Relaxed structures from a DFT study of these cases:
- an In vacancy with added H near the interface of amorphous HfO2 on amorphous In2O3
- an In vacancy near the interface of amorphous HfO2 on amorphous In2O3

They can include metastable forms and reference structures, such as a clean host or a free molecule. Learned potentials proposed many of the starting structures, and made any amorphous part.

A periodic cell (HHf40In51O158), relaxed in r2SCAN:
250
Lattice="11 0 0 0 11 0 0 0 26.2338" pbc="T T T"
O 10.9 9.522 0.008
O 9.545 7.165 0.227
Hf 7.73 8.209 0.192
O 5.898 9.52 0.191
Hf 5.533 5.565 0.29
O 0.028 4.619 0.427
In 9.862 0.27 0.637
O 1.085 0.862 0.577
In 1.835 5.76 0.599
O 3.897 6.568 0.614
O 7.758 0.9 0.747
O 2.746 3.731 0.991
O 2.852 9.705 1.116
In 5.747 0.393 1.354
In 0.791 2.939 1.419
O 3.803 1.329 1.592
In 4.427 8.395 1.571
O 6.504 7.31 1.676
O 8.698 9.338 1.666
O 9.918 2.026 1.909
In 10.743 8.337 1.889
In 7.952 2.953 2.047
O 5.65 4.647 2.048
O 1.538 7.281 2.11
In 2.15 0.17 2.453
O 6.132 2.05 2.631
In 4.226 3.15 2.667
O 1.076 4.769 2.912
O 8.322 4.853 2.925
O 0.24 10.165 3.049
O 5.548 10.085 3.059
O 1.375 1.961 3.292
In 7.429 9.18 3.282
In 6.532 5.973 3.425
O 4.337 7.525 3.526
In 10.208 5.285 3.632
O 10.1 7.401 3.719
In 2.428 6.478 3.801
In 10.277 1.481 3.939
O 8.267 2.171 4.122
O 3.572 4.607 4.147
In 6.358 1.048 4.529
O 7.185 7.602 4.533
O 2.674 10.581 4.511
O 4.302 2.131 4.609
In 1.688 3.612 4.634
O 10.518 3.445 4.819
O 7.928 10.538 4.764
In 4.285 9.096 4.995
In 0.819 9.594 5.025
O 2.296 8.068 5.301
O 6.512 5.005 5.362
In 9.039 7.474 5.546
O 1.398 5.567 5.635
O 10.665 0.439 5.673
In 8.35 3.613 5.676
In 4.875 3.732 5.846
O 9.398 5.478 5.837
O 5.087 10.888 5.963
In 3.171 0.938 6.084
O 6.698 2.393 6.258
O 1.797 2.575 6.447
O 10.399 8.856 6.442
In 8.928 10.427 6.579
O 4.681 8.052 6.839
In 10.983 4.778 7.048
In 6.12 6.41 7.007
In 2.74 6.748 6.97
O 4.272 5.232 7.193
O 7.845 7.67 7.209
In 0.279 1.549 7.505
O 4.239 2.288 7.486
O 9.685 3.08 7.482
O 1.798 10.904 7.605
In 5.954 1.054 7.692
O 7.308 10.419 7.886
O 1.704 4.98 8.268
O 9.997 0.105 8.35
O 7.345 4.972 8.448
O 1.543 7.671 8.386
In 3.103 3.558 8.638
In 0.34 9.33 8.559
In 5.743 9.107 8.681
O 10.261 5.75 8.947
O 4.562 10.852 8.97
In 8.409 6.981 9.073
O 6.038 7.138 9.066
In 8.412 3.342 9.304
O 6.972 1.722 9.428
O 1.46 2.192 9.356
In 2.579 0.338 9.598
O 9.559 8.778 9.594
O 10.076 4.629 9.91
In 1.375 6.199 9.924
In 8.489 10.856 9.867
In 6.004 5.289 10.117
O 4.216 4.253 10.199
O 1.336 9.918 10.442
O 6.645 9.928 10.521
O 9.429 1.918 10.661
In 5.573 0.743 10.782
In 0.282 2.951 11.029
O 3.007 7.046 11.033
O 8.122 6.992 11.09
O 7.541 4.19 11.213
O 3.606 1.147 11.261
O 1.588 4.607 11.486
O 0.337 7.107 11.486
In 9.614 8.258 11.739
In 1.902 8.551 11.938
In 3.672 5.333 12.046
O 5.626 6.063 11.996
O 8.983 10.286 11.954
H 5.713 8.405 12.339
O 6.713 1.107 12.432
In 8.178 2.63 12.389
O 0.933 1.65 12.706
O 10.135 3.733 12.797
In 7.575 5.888 12.756
In 3.017 2.158 12.982
In 0.114 5.546 12.953
In 10.462 0.06 13.209
O 4.348 3.659 13.205
O 5.889 8.702 13.246
O 0.188 9.123 13.273
In 7.253 10.293 13.277
O 9.417 6.896 13.479
O 3.143 9.029 13.523
O 9.215 1.597 13.961
O 7.123 3.481 14.14
O 1.477 4.031 14.237
O 3.945 6.081 14.241
O 3.61 0.971 14.571
Hf 0.073 2.683 14.579
O 6.744 5.989 14.668
O 0.752 6.52 14.707
O 8.709 9.381 14.676
Hf 5.345 4.349 14.84
Hf 4.452 8.082 14.816
In 2.187 10.411 14.788
O 6.856 0.402 15.149
O 0.464 0.577 15.082
Hf 10.383 8.073 15.106
Hf 2.349 5.527 15.531
Hf 7.895 2.259 15.591
O 9.637 3.684 15.615
O 1.161 8.857 15.727
O 6.133 8.433 15.841
O 3.522 3.881 15.947
O 3.812 9.766 16.077
Hf 4.88 0.652 16.186
O 5.854 2.643 16.257
O 9.224 6.588 16.305
O 3.284 7.216 16.362
Hf 7.125 6.856 16.481
Hf 8.057 10.141 16.499
O 9.11 0.893 16.57
O 0.852 2.478 16.581
O 5.637 5.397 16.756
O 10.022 9.444 16.894
Hf 9.382 4.772 17.283
Hf 0.056 0.795 17.378
O 8.006 3.279 17.447
O 1.668 5.094 17.379
Hf 2.216 8.568 17.413
O 6.2 10.739 17.464
O 3.626 1.202 17.613
Hf 2.53 3.159 17.654
O 7.815 8.421 17.76
O 1.494 10.458 17.879
Hf 6.211 4.018 18.02
O 0.619 7.533 18.157
O 7.636 5.642 18.254
O 4.367 3.463 18.562
O 10.571 4.48 18.806
Hf 9.874 8.657 18.792
O 8.443 10.439 18.799
O 1.477 1.715 18.947
O 10.067 1.584 19.027
Hf 6.542 9.711 19.121
O 3.149 9.08 19.213
Hf 2.902 0.192 19.378
Hf 1.177 5.861 19.389
O 5.824 7.865 19.372
O 2.105 3.934 19.646
O 3.122 6.306 19.568
O 9.058 7.208 19.891
O 4.947 10.763 19.904
Hf 0.222 2.958 20.137
O 6.107 4.501 20.088
Hf 7.137 6.43 20.221
O 10.473 9.912 20.234
Hf 8.929 0.629 20.42
Hf 4.068 3.697 20.531
Hf 4.018 7.692 20.514
O 7.192 1.826 20.58
O 0.519 7.43 20.685
O 3.646 1.734 20.789
O 7.177 10.263 21.047
O 0.273 4.936 21.202
O 1.911 10.784 21.206
O 9.572 2.512 21.333
O 8.416 5.156 21.289
Hf 5.617 0.802 21.538
O 5.478 6.686 21.533
Hf 0.842 9.125 21.728
Hf 7.444 3.505 21.829
Hf 9.892 6.555 21.843
O 1.082 2.501 22.001
O 3.192 4.763 21.992
O 7.807 7.621 21.974
O 5.364 2.875 22.148
O 2.789 8.079 22.052
O 9.33 0.147 22.362
O 10.017 8.551 22.633
O 4.253 10.946 22.722
Hf 2.47 1.087 22.827
Hf 8.048 9.587 22.871
Hf 1.311 4.473 23.042
O 6.468 4.794 23.205
Hf 10.235 1.812 23.284
O 0.621 6.473 23.253
Hf 6.538 6.811 23.392
O 6.787 0.332 23.498
O 8.207 2.766 23.492
Hf 4.447 4.423 23.618
O 6.181 8.839 23.63
O 0.816 0.622 23.819
O 2.992 2.85 23.821
O 1.17 9.062 23.812
O 9.162 6.317 23.877
O 10.742 3.687 24.02
O 4.61 6.446 24.043
Hf 2.652 7.339 24.014
O 2.513 5.263 24.516
Hf 5.056 10.323 24.529
Hf 10.493 7.906 24.674
O 8.61 9.057 24.787
O 3.152 0.451 24.87
O 3.55 8.944 24.881
O 9.383 1.133 25.019
Hf 7.465 1.801 25.112
In 9.428 4.833 25.368
O 6.921 6.588 25.448
O 4.979 3.927 25.516
O 5.506 1.175 25.563
O 1.316 7.431 25.616
Hf 1.823 10.085 25.575
In 3.552 2.268 25.875
O 7.896 3.605 26.171

A periodic cell (HHf40In51O158), relaxed in r2SCAN:
250
Lattice="11 0 0 0 11 0 0 0 26.2338" pbc="T T T"
O 10.865 9.482 -0.002
O 9.539 7.114 0.238
Hf 7.714 8.11 0.209
Hf 5.732 5.382 0.333
O 5.809 9.4 0.307
O -0.001 4.56 0.459
In 1.87 5.636 0.471
O 4.003 6.323 0.491
In 9.802 0.209 0.633
O 1.04 0.823 0.566
O 7.713 0.868 0.741
O 2.725 3.64 0.989
O 2.747 9.684 1.082
In 4.174 8.213 1.292
In 5.718 0.288 1.407
In 0.765 2.871 1.42
O 3.783 1.244 1.613
O 6.651 7.024 1.606
O 8.671 9.312 1.653
In 10.799 8.251 1.833
O 9.897 1.944 1.921
O 1.636 7.192 1.986
In 7.929 2.847 2.07
O 5.658 4.499 2.114
In 2.115 0.122 2.452
O 6.124 1.946 2.659
In 4.226 3.021 2.717
O 1.096 4.716 2.934
O 8.336 4.702 3.016
O 0.243 10.079 3.036
O 1.365 1.907 3.291
O 4.32 7.484 3.297
In 7.476 9.152 3.304
O 5.634 10.162 3.287
In 6.565 5.868 3.422
In 10.225 5.23 3.632
In 2.447 6.364 3.712
O 10.145 7.352 3.674
In 10.28 1.382 3.95
O 8.264 2.022 4.133
O 3.571 4.472 4.178
O 7.2 7.525 4.464
O 2.695 10.522 4.508
In 6.392 0.925 4.574
O 4.376 1.958 4.682
In 1.647 3.541 4.666
O 10.487 3.361 4.798
In 4.27 9.02 4.782
O 7.974 10.413 4.87
In 0.829 9.507 5.003
O 2.299 7.96 5.176
O 6.508 4.907 5.36
In 9.048 7.455 5.499
In 8.369 3.548 5.611
O 1.354 5.497 5.623
O 10.723 0.366 5.687
O 9.382 5.454 5.79
In 4.875 3.628 5.866
In 3.207 0.82 6.151
O 5.078 10.649 6.208
O 6.731 2.317 6.275
O 1.86 2.485 6.432
O 10.442 8.774 6.45
O 4.671 7.856 6.554
In 8.986 10.354 6.663
In 2.717 6.648 6.893
In 6.148 6.292 7.01
In 10.924 4.834 7.092
O 7.788 7.746 7.105
O 4.257 5.147 7.189
In 0.326 1.558 7.514
O 4.261 2.233 7.548
O 9.687 3.095 7.471
O 1.866 10.859 7.643
In 6.01 1.075 7.78
In 5.586 9.151 7.999
O 7.362 10.402 8.001
O 10.071 0.122 8.35
O 1.672 4.944 8.265
O 1.627 7.647 8.339
O 7.349 5.117 8.419
In 0.443 9.319 8.557
In 3.13 3.571 8.666
O 10.218 5.911 8.892
In 8.35 7.166 9.025
O 6.001 7.359 9.002
O 4.682 10.805 9.087
In 8.45 3.421 9.283
O 1.505 2.173 9.352
O 7.066 1.67 9.467
O 9.613 8.85 9.545
In 2.659 0.329 9.629
In 8.598 0.025 9.91
O 10.092 4.77 9.858
In 1.368 6.195 9.912
In 6.056 5.429 10.148
O 4.266 4.335 10.169
O 1.427 9.876 10.428
O 9.484 2.006 10.618
H 6.389 9.2 10.748
In 5.581 0.948 10.852
O 6.722 10.094 10.91
O 7.445 4.086 10.977
O 2.996 7.022 11.011
In 0.318 2.93 11.054
O 8.044 7.223 11.055
O 3.602 1.249 11.278
O 1.567 4.606 11.466
O 0.34 7.126 11.486
In 9.7 8.375 11.671
O 9.066 10.387 11.921
In 3.644 5.316 12.036
O 5.614 6.005 12.044
In 1.978 8.543 11.963
O 6.762 1.291 12.469
In 8.147 2.909 12.46
O 0.914 1.664 12.756
O 10.133 3.781 12.791
In 10.988 5.616 12.934
In 7.209 6.915 12.932
In 2.967 2.213 13.05
O 4.359 3.661 13.212
In 7.218 10.404 13.223
O 6.051 8.7 13.344
O 0.267 9.171 13.269
In 10.363 0.049 13.394
O 9.324 7.119 13.463
O 3.239 9.022 13.531
O 9.187 1.706 13.979
O 1.484 4.048 14.223
O 3.838 6.106 14.165
O 7.121 3.649 14.267
O 3.607 0.985 14.583
Hf 0.072 2.72 14.59
O 8.811 9.6 14.615
O 0.633 6.507 14.72
Hf 5.304 4.439 14.84
O 6.374 6.322 14.759
Hf 4.636 8.086 14.758
In 2.216 10.396 14.75
O 0.488 0.6 15.137
Hf 10.361 8.137 15.107
O 6.84 0.44 15.165
Hf 2.315 5.582 15.499
Hf 7.875 2.284 15.611
O 9.652 3.734 15.627
O 1.17 8.865 15.702
O 3.511 3.944 15.943
O 6.247 8.601 15.991
O 3.842 9.768 16.074
Hf 4.884 0.657 16.2
O 5.84 2.639 16.305
O 9.08 6.608 16.268
O 3.341 7.214 16.345
Hf 8.028 10.149 16.503
O 9.108 0.901 16.573
O 0.851 2.523 16.589
Hf 7.06 6.919 16.644
O 5.655 5.361 16.82
O 9.974 9.381 16.872
Hf 9.36 4.803 17.275
Hf 0.06 0.836 17.377
O 1.662 5.125 17.37
Hf 2.257 8.575 17.356
O 8.031 3.284 17.465
O 6.222 10.827 17.528
O 3.6 1.204 17.617
Hf 2.526 3.199 17.641
O 7.849 8.437 17.873
O 1.445 10.453 17.885
Hf 6.217 3.972 18.047
O 0.625 7.543 18.115
O 7.635 5.629 18.319
O 4.356 3.448 18.572
O 10.562 4.501 18.793
Hf 9.892 8.662 18.81
O 8.458 10.472 18.807
O 1.462 1.733 18.944
O 10.051 1.608 19.043
Hf 6.553 9.726 19.136
O 3.138 9.101 19.169
O 5.812 7.862 19.311
Hf 2.88 0.202 19.354
Hf 1.17 5.879 19.35
O 2.094 3.95 19.637
O 3.109 6.324 19.555
O 9.052 7.224 19.921
O 4.921 10.733 19.938
Hf 0.201 2.976 20.126
O 6.091 4.48 20.123
Hf 7.127 6.431 20.229
O 10.458 9.937 20.261
Hf 8.929 0.632 20.433
Hf 4.055 3.687 20.532
Hf 4 7.731 20.464
O 7.175 1.819 20.6
O 0.492 7.454 20.638
O 3.633 1.725 20.798
O 7.169 10.258 21.07
O 0.251 4.937 21.193
O 1.894 10.789 21.202
O 8.406 5.152 21.291
O 9.554 2.516 21.357
Hf 5.598 0.794 21.544
O 5.452 6.719 21.474
Hf 0.825 9.129 21.712
Hf 7.421 3.511 21.837
Hf 9.89 6.544 21.828
O 1.061 2.495 21.995
O 3.167 4.743 21.989
O 7.784 7.608 22.009
O 2.775 8.118 22.016
O 5.343 2.858 22.173
O 9.307 0.146 22.394
O 10.002 8.539 22.633
O 4.239 10.934 22.742
Hf 2.449 1.083 22.812
Hf 8.046 9.571 22.891
Hf 1.297 4.455 23.012
O 6.424 4.817 23.173
O 0.68 6.489 23.178
Hf 10.209 1.815 23.297
Hf 6.42 6.839 23.352
O 6.771 0.344 23.539
O 8.179 2.8 23.531
Hf 4.419 4.404 23.617
O 6.149 8.863 23.646
O 0.795 0.62 23.832
O 2.975 2.829 23.815
O 1.15 9.061 23.803
O 9.265 6.272 23.89
O 4.507 6.459 23.901
O 10.745 3.677 24.032
Hf 2.603 7.328 23.959
O 2.482 5.228 24.52
Hf 5.011 10.31 24.536
Hf 10.476 7.87 24.66
O 8.585 9.011 24.798
O 3.127 0.44 24.861
O 3.512 8.906 24.929
O 9.344 1.158 25.044
Hf 7.41 1.781 25.108
In 9.414 4.787 25.377
O 6.895 6.558 25.356
O 5.016 3.836 25.479
Hf 1.751 10.117 25.53
O 5.476 1.092 25.616
O 1.279 7.364 25.587
In 3.557 2.229 25.878
O 7.788 3.664 26.22

A periodic cell (HHf40In51O158), relaxed in r2SCAN:
250
Lattice="11 0 0 0 11 0 0 0 26.2338" pbc="T T T"
O 7.755 3.705 0.018
Hf 7.72 8.109 0.219
Hf 5.767 5.367 0.341
O 9.547 7.136 0.256
O 5.804 9.399 0.306
O 10.975 4.565 0.442
In 1.87 5.62 0.46
O 4.022 6.308 0.476
O 1.016 0.843 0.582
In 9.793 0.223 0.667
O 7.694 0.892 0.75
O 2.695 3.639 1.001
O 2.73 9.695 1.092
In 4.143 8.207 1.252
In 5.697 0.294 1.413
In 0.721 2.889 1.442
O 3.754 1.252 1.606
O 6.68 6.998 1.588
O 8.678 9.362 1.628
In 10.818 8.272 1.83
O 9.856 1.977 1.957
O 1.658 7.191 1.968
In 7.875 2.886 2.08
O 5.635 4.534 2.15
In 2.088 0.15 2.458
O 6.083 1.959 2.659
In 4.198 3.041 2.698
O 1.011 4.718 2.925
O 0.253 10.078 3.038
O 8.2 4.704 3.226
O 1.297 1.921 3.328
O 4.373 7.448 3.285
In 7.546 9.261 3.322
O 5.648 10.177 3.28
In 6.345 6.05 3.463
In 10.159 5.3 3.612
In 2.412 6.382 3.709
O 10.099 7.397 3.655
In 10.207 1.446 4.016
O 8.206 2.065 4.119
O 3.504 4.521 4.147
O 7.197 7.643 4.473
O 2.719 10.563 4.501
In 6.351 0.968 4.609
O 4.311 2.032 4.656
In 1.593 3.564 4.666
In 4.301 9.052 4.752
O 10.42 3.452 4.873
O 8.039 10.53 4.861
In 0.855 9.581 5.02
O 2.31 7.999 5.121
In 8.182 3.76 5.384
O 6.328 5.152 5.429
In 9.027 7.554 5.526
O 1.307 5.555 5.579
O 10.703 0.406 5.719
In 4.765 3.75 5.819
O 9.256 5.549 5.785
O 5.158 10.737 6.131
In 3.234 0.857 6.155
O 6.649 2.541 6.191
O 10.546 8.786 6.45
O 1.819 2.54 6.466
O 4.624 7.981 6.561
In 8.966 10.331 6.711
In 2.623 6.746 6.872
In 10.834 4.823 6.976
O 7.926 8.325 7.123
O 4.103 5.215 7.236
In 5.919 6.38 7.168
In 0.303 1.534 7.536
O 4.215 2.357 7.45
O 9.74 3.1 7.592
O 1.914 10.872 7.611
In 6.055 1.487 7.874
In 5.755 9.429 7.884
O 7.424 10.917 8.041
O 1.499 4.942 8.236
O 10.147 0.026 8.411
O 1.639 7.643 8.418
O 9.973 6.132 8.538
In 2.931 3.543 8.556
O 7.254 5.214 8.55
In 0.414 9.262 8.587
O 6.072 7.636 8.87
O 4.736 0.026 8.962
In 8.189 7.307 9.015
In 8.649 3.628 9.341
O 1.46 2.089 9.393
In 2.699 0.271 9.606
O 6.65 2.515 9.599
O 10.077 5.24 9.74
O 9.591 8.807 9.692
In 1.266 6.132 9.915
In 8.695 10.898 9.982
O 4.03 4.076 10.196
In 5.998 4.63 10.177
O 1.441 9.848 10.425
O 9.41 2.005 10.584
In 5.628 0.92 10.817
O 6.859 10.248 10.769
O 2.934 6.92 11.005
H 7 8.143 11.142
In 0.375 2.719 11.157
O 7.75 7.512 11.169
O 3.633 1.05 11.319
O 7.859 4.429 11.29
O 1.475 4.528 11.443
O 0.32 7.106 11.5
O 5.607 5.816 11.811
In 9.675 8.325 11.82
In 1.968 8.489 11.937
In 3.604 5.252 12.016
O 9.12 10.366 12.041
O 6.7 1.367 12.524
In 8.245 2.757 12.456
O 0.994 1.546 12.832
O 10.205 3.645 12.803
In 7.413 6.066 12.777
In 0.076 5.505 12.934
In 3.059 2.084 13.024
In 7.142 10.372 13.075
O 4.387 3.59 13.18
O 5.929 8.765 13.268
O 0.215 9.019 13.341
O 9.32 6.826 13.367
O 3.171 8.912 13.544
In 10.288 10.871 13.649
O 9.227 1.636 14.023
O 3.868 6.011 14.12
O 7.19 3.673 14.246
O 1.501 4.013 14.226
O 3.652 0.908 14.594
Hf 0.137 2.647 14.609
O 6.39 6.271 14.622
Hf 4.744 7.986 14.604
O 8.822 9.433 14.641
O 0.663 6.437 14.731
Hf 5.301 4.353 14.837
In 2.259 10.32 14.765
O 6.878 0.381 15.145
O 0.541 0.523 15.204
Hf 10.414 8.028 15.164
Hf 2.351 5.547 15.513
Hf 7.898 2.23 15.603
O 9.691 3.665 15.633
O 1.185 8.806 15.737
O 3.531 3.889 15.941
O 6.242 8.522 15.942
O 3.833 9.74 16.136
Hf 4.907 0.579 16.204
O 9.127 6.536 16.236
O 5.862 2.607 16.261
O 3.363 7.145 16.332
Hf 8.045 10.082 16.485
O 9.126 0.84 16.57
O 0.878 2.464 16.608
Hf 7.102 6.87 16.553
O 5.7 5.329 16.754
O 10.008 9.344 16.895
Hf 9.383 4.74 17.27
Hf 2.345 8.534 17.346
Hf 0.084 0.774 17.41
O 1.68 5.066 17.373
O 8.042 3.228 17.463
O 6.255 10.759 17.514
O 3.633 1.177 17.625
Hf 2.548 3.145 17.65
O 7.854 8.377 17.829
O 1.47 10.4 17.92
Hf 6.238 3.952 18.022
O 0.662 7.496 18.107
O 7.648 5.599 18.281
O 4.381 3.442 18.562
O 10.575 4.462 18.796
Hf 9.944 8.622 18.823
O 8.483 10.406 18.826
O 1.475 1.687 18.959
O 10.058 1.578 19.052
Hf 6.579 9.684 19.139
O 3.177 9.056 19.189
Hf 1.188 5.844 19.338
O 5.83 7.838 19.343
Hf 2.904 0.163 19.356
O 2.11 3.906 19.64
O 3.131 6.273 19.559
O 9.064 7.192 19.914
O 4.952 10.727 19.916
Hf 0.215 2.944 20.134
O 6.125 4.449 20.101
Hf 7.146 6.396 20.208
O 10.488 9.918 20.269
Hf 8.939 0.601 20.442
Hf 4.076 3.676 20.527
Hf 4.017 7.678 20.48
O 7.196 1.801 20.612
O 0.497 7.438 20.622
O 3.658 1.709 20.792
O 7.176 10.246 21.077
O 0.266 4.915 21.189
O 1.922 10.761 21.214
O 8.418 5.133 21.3
O 9.567 2.493 21.371
Hf 5.604 0.782 21.526
O 5.472 6.651 21.469
Hf 0.844 9.104 21.714
Hf 7.438 3.492 21.848
Hf 9.903 6.527 21.827
O 1.075 2.469 21.998
O 3.181 4.719 21.989
O 7.792 7.594 22.001
O 2.788 8.091 22.022
O 5.359 2.85 22.168
O 9.318 0.126 22.403
O 10.014 8.52 22.632
O 4.261 10.928 22.746
Hf 2.462 1.065 22.815
Hf 8.052 9.551 22.893
Hf 1.312 4.438 23.006
O 6.44 4.796 23.197
O 0.694 6.474 23.169
Hf 10.218 1.792 23.31
Hf 6.431 6.824 23.345
O 6.796 0.33 23.57
O 8.197 2.809 23.559
Hf 4.432 4.392 23.623
O 6.146 8.851 23.631
O 0.806 0.604 23.844
O 2.983 2.817 23.816
O 1.161 9.047 23.807
O 9.277 6.261 23.893
O 4.511 6.449 23.885
O 10.762 3.657 24.026
Hf 2.609 7.314 23.967
O 2.489 5.215 24.521
Hf 5.018 10.297 24.544
Hf 10.477 7.864 24.668
O 8.588 8.994 24.793
O 3.131 0.429 24.859
O 3.514 8.892 24.951
O 9.346 1.155 25.063
Hf 7.402 1.759 25.11
In 9.403 4.751 25.342
O 6.9 6.565 25.349
O 5.006 3.827 25.493
Hf 1.744 10.12 25.529
O 5.464 1.086 25.619
O 1.277 7.348 25.59
In 3.539 2.228 25.879
O 10.867 9.493 26.226

A periodic cell (HHf40In51O158, charge +1, net moment 1 μB), relaxed in r2SCAN:
250
Lattice="11 0 0 0 11 0 0 0 26.2338" pbc="T T T"
O 10.876 9.463 0.014
Hf 7.706 8.103 0.249
O 5.842 9.437 0.235
Hf 5.537 5.486 0.326
O 9.52 7.126 0.281
O 10.971 4.522 0.401
O 3.841 6.441 0.518
O 1.045 0.826 0.561
In 9.826 0.201 0.689
O 7.735 0.804 0.744
In 1.767 5.656 0.663
O 2.701 3.656 1
O 2.781 9.695 1.119
In 5.73 0.319 1.397
In 0.734 2.873 1.405
In 4.294 8.287 1.404
O 3.785 1.272 1.613
O 6.442 7.163 1.631
O 8.646 9.288 1.701
O 9.858 1.971 1.944
In 10.707 8.312 1.927
In 7.905 2.904 2.074
O 5.606 4.565 2.085
O 1.506 7.266 2.074
In 2.098 0.159 2.469
O 6.127 1.966 2.672
In 4.218 3.055 2.722
O 0.997 4.775 2.899
O 8.284 4.828 2.852
O 0.17 10.187 3.035
O 5.577 10.117 3.181
O 1.321 1.964 3.279
In 6.518 5.911 3.439
O 4.219 7.496 3.365
In 7.449 9.198 3.369
In 10.12 5.32 3.638
In 2.349 6.462 3.789
O 10.077 7.453 3.793
In 10.244 1.52 3.988
O 8.225 2.168 4.195
O 3.536 4.512 4.159
O 7.172 7.553 4.505
O 2.617 10.615 4.514
In 6.336 0.979 4.648
In 1.635 3.601 4.632
O 4.354 2.005 4.694
In 4.172 9.094 4.76
O 10.485 3.487 4.89
O 7.923 10.509 4.901
In 0.724 9.62 5.022
O 2.168 8.092 5.234
O 6.413 4.955 5.412
O 1.375 5.588 5.585
O 10.671 0.516 5.728
O 9.189 5.51 5.684
In 8.964 7.548 5.652
In 8.264 3.585 5.75
In 4.784 3.668 5.895
O 5.077 10.648 6.069
In 3.219 0.85 6.198
O 6.657 2.325 6.374
O 1.867 2.544 6.394
O 4.579 7.876 6.453
O 10.301 8.962 6.495
In 8.945 10.609 6.708
In 10.846 4.917 6.916
In 6 6.359 7.037
In 2.651 6.79 6.953
O 4.167 5.176 7.248
O 7.519 7.954 7.198
In 0.357 1.683 7.556
O 4.191 2.314 7.621
O 9.645 3.234 7.571
O 1.841 10.977 7.665
In 5.604 9.254 7.836
In 5.976 1.286 8.094
O 7.38 10.667 8.126
O 1.601 5 8.209
O 10.228 6.471 8.165
O 10.085 0.265 8.436
O 1.682 7.802 8.481
O 7.373 5.371 8.592
In 0.456 9.468 8.572
In 3.118 3.735 8.692
O 4.637 10.801 8.849
In 8.525 7.29 8.911
O 5.407 7.435 8.918
O 1.542 2.276 9.377
O 6.905 2.395 9.548
In 8.578 3.754 9.454
In 2.84 0.476 9.627
In 0.746 6.173 9.659
O 9.619 8.988 9.662
In 8.576 0.128 9.998
O 4.501 4.347 10.216
In 6.053 5.929 10.168
H 3.632 7.345 10.16
O 10.293 4.646 10.352
O 1.517 10.078 10.421
O 9.38 2.033 10.742
O 2.959 7.005 10.782
O 7.904 7.193 10.937
O 6.635 10.719 10.965
In 0.356 2.912 11.064
O 3.699 1.625 11.196
In 5.549 2.663 11.166
O 0.331 7.21 11.418
O 7.332 4.396 11.486
O 1.688 4.63 11.591
In 9.549 8.32 11.708
In 1.936 8.594 11.758
In 3.633 5.298 11.996
O 9.013 10.322 12.033
O 5.411 6.462 12.069
O 6.767 1.562 12.442
In 8.402 2.882 12.536
O 0.889 1.547 12.748
In 0.054 5.568 12.756
In 7.389 6.178 12.792
O 10.269 3.718 13.029
In 7.111 10.592 13.045
In 2.942 2.182 13.083
O 4.593 3.54 13.073
O 0.468 9.128 13.289
O 9.332 6.925 13.363
O 3.291 8.746 13.371
In 10.395 10.899 13.471
O 6.312 8.688 13.808
O 9.253 1.572 14.043
O 3.728 5.869 14.082
O 1.716 3.732 14.239
O 7.282 3.604 14.389
O 3.658 0.779 14.46
Hf 0.165 2.563 14.628
O 6.274 6.152 14.62
Hf 4.513 7.73 14.563
O 9.081 9.449 14.641
In 2.242 10.181 14.622
O 0.673 6.274 14.67
Hf 5.367 4.168 14.897
O 6.957 0.317 15.053
Hf 10.431 7.942 15.147
O 0.594 0.472 15.183
O 6.523 8.587 15.285
Hf 2.309 5.347 15.488
Hf 7.974 2.122 15.664
O 1.205 8.732 15.746
O 9.736 3.493 15.76
O 3.607 3.749 15.95
O 3.902 9.567 15.991
Hf 4.901 0.494 16.143
O 9.095 6.331 16.149
O 5.891 2.476 16.243
O 3.42 7.039 16.232
Hf 8.136 9.969 16.423
Hf 7.149 6.688 16.456
O 9.224 0.689 16.611
O 0.963 2.421 16.623
O 5.729 5.196 16.763
O 9.848 8.822 16.959
Hf 9.386 4.627 17.333
Hf 2.42 8.467 17.334
Hf 0.178 0.757 17.416
O 1.792 4.969 17.393
O 6.314 10.775 17.413
O 3.59 0.997 17.538
O 7.217 8.354 17.469
O 8.057 3.1 17.553
Hf 2.624 3.032 17.681
O 1.351 10.212 18.017
Hf 6.278 3.854 18.082
O 0.86 7.371 18.109
O 7.663 5.554 18.249
O 4.462 3.222 18.595
O 10.651 4.398 18.791
O 8.556 10.125 18.786
O 10.108 1.491 19.032
O 1.54 1.592 18.965
Hf 10.257 8.557 18.974
Hf 6.569 9.656 19.071
O 3.287 8.98 19.151
Hf 2.946 0.071 19.419
Hf 1.296 5.746 19.362
O 5.876 7.847 19.519
O 2.181 3.815 19.639
O 3.229 6.197 19.6
O 9.046 7.249 19.802
O 5.001 10.739 19.871
Hf 0.259 2.868 20.146
O 6.147 4.425 20.095
Hf 7.166 6.375 20.248
Hf 8.973 0.492 20.415
O 10.556 9.941 20.389
O 7.239 1.748 20.572
Hf 4.13 3.589 20.558
O 0.485 7.462 20.577
Hf 4.066 7.607 20.575
O 3.661 1.631 20.829
O 7.218 10.19 21.022
O 0.335 4.886 21.159
O 2.003 10.649 21.227
O 9.612 2.416 21.331
O 8.487 5.085 21.253
Hf 5.671 0.717 21.551
O 5.496 6.559 21.553
Hf 7.5 3.429 21.827
Hf 0.897 9.058 21.832
Hf 9.924 6.496 21.855
O 1.121 2.419 21.986
O 3.229 4.657 21.979
O 7.839 7.513 21.986
O 5.416 2.784 22.143
O 2.791 7.989 22.084
O 9.291 0.091 22.39
O 10.024 8.481 22.666
O 4.284 10.861 22.725
Hf 2.524 1.026 22.825
Hf 8.045 9.51 22.888
Hf 1.342 4.401 23.013
O 6.505 4.721 23.192
O 0.663 6.424 23.164
Hf 10.252 1.721 23.294
Hf 6.54 6.738 23.417
O 6.795 0.252 23.506
O 8.235 2.698 23.504
Hf 4.471 4.357 23.627
O 6.154 8.77 23.597
O 0.839 0.507 23.776
O 3.029 2.774 23.816
O 9.218 6.222 23.888
O 1.175 8.965 23.884
O 10.769 3.607 23.982
O 4.614 6.378 24.033
Hf 2.643 7.247 24.078
O 2.527 5.173 24.476
Hf 5.046 10.248 24.547
Hf 10.465 7.827 24.726
O 8.553 8.947 24.801
O 3.16 0.402 24.864
O 9.403 1.069 25.041
O 3.529 8.872 24.954
Hf 7.465 1.71 25.124
In 9.398 4.683 25.321
O 6.928 6.489 25.442
O 4.991 3.85 25.52
O 5.504 1.086 25.581
O 1.246 7.243 25.61
Hf 1.783 10.093 25.578
In 3.561 2.221 25.894
O 7.862 3.511 26.171
